Relaxed crystal structures

TiGaGe (I41/amd), relaxed in r2SCAN:
{"group": "I4_1/amd", "origin": 1, "cell": {"a": 3.736, "c": 27.229}, "sites": [["Ti", "8e", 0, 0, 0.0723], ["Ga", "8e", 0, 0, 0.2494], ["Ge", "8e", 0, 0, 0.41]]}

TiGaGe (Fdd2), no spin, relaxed in r2SCAN:
{"group": "Fdd2", "cell": {"a": 5.043, "b": 8.87, "c": 8.606}, "sites": [["Ti", "8a", 0, 0, 0], ["Ga", "8a", 0, 0, 0.3316], ["Ge", "8a", 0, 0, 0.6731]]}

TiGaGe (I41/amd), no spin, relaxed in r2SCAN:
{"group": "I4_1/amd", "origin": 1, "cell": {"a": 3.694, "c": 27.716}, "sites": [["Ti", "8e", 0, 0, 0.1719], ["Ga", "4a", 0, 0, 0], ["Ga", "4b", 0, 0, 0.5], ["Ge", "8e", 0, 0, 0.3406]]}

TiGeSb (Pnma), relaxed in r2SCAN:
{"group": "Pnma", "cell": {"a": 6.769, "b": 3.704, "c": 9.084}, "sites": [["Ti", "4c", 0.2494, 0.25, 0.3355], ["Sb", "4c", 0.0774, 0.25, 0.6413], ["Ge", "4c", 0.1177, 0.25, 0.0427]]}
